Relaxed crystal structures

BaCO3 (P41212), relaxed in r2SCAN:
{"group": "P4_12_12", "cell": {"a": 4.993, "c": 12.052}, "sites": [["Ba", "4a", 0.9334, 0.9334, 0], ["C", "4a", 0.3815, 0.3815, 0], ["O", "4a", 0.5631, 0.5631, 0], ["O", "8b", 0.4152, 0.1664, 0.0578]]}

SrCO3 (P41212), relaxed in r2SCAN:
{"group": "P4_12_12", "cell": {"a": 4.749, "c": 11.431}, "sites": [["Sr", "4a", 0.9336, 0.9336, 0], ["C", "4a", 0.3822, 0.3822, 0], ["O", "4a", 0.5724, 0.5724, 0], ["O", "8b", 0.4147, 0.1588, 0.0627]]}

CaCO3 (P41), relaxed in r2SCAN:
{"group": "P4_1", "cell": {"a": 4.541, "c": 11.785}, "sites": [["Ca", "4a", 0.3999, 0.1664, 0], ["C", "4a", -0.0669, 0.7088, 0.0056], ["O", "4a", 0.8816, 0.9835, -0.0009], ["O", "4a", 0.7639, 0.5353, 0.0606], ["O", "4a", 0.172, 0.6136, 0.9553]]}

CaSeO3 (P41), relaxed in r2SCAN:
{"group": "P4_1", "cell": {"a": 4.963, "c": 11.461}, "sites": [["Ca", "4a", 0.7212, 0.2435, 0], ["Se", "4a", 0.2197, 0.7702, 0.0094], ["O", "4a", -0.089, 0.6432, 0.0502], ["O", "4a", 0.3435, 0.5406, 0.9139], ["O", "4a", 0.1126, 1.0241, 0.9222]]}

BaSiO3 (I-4), relaxed in r2SCAN:
{"group": "I-4", "cell": {"a": 9.539, "c": 7.289}, "sites": [["Ba", "8g", 0.0791, 0.2313, 0.3676], ["Si", "8g", 0.0754, 0.2006, 0.9084], ["O", "8g", 0.0529, 0.1604, 0.6974], ["O", "8g", 0.148, 0.3398, 0.9851], ["O", "8g", 0.9262, 0.1854, 0.0209]]}
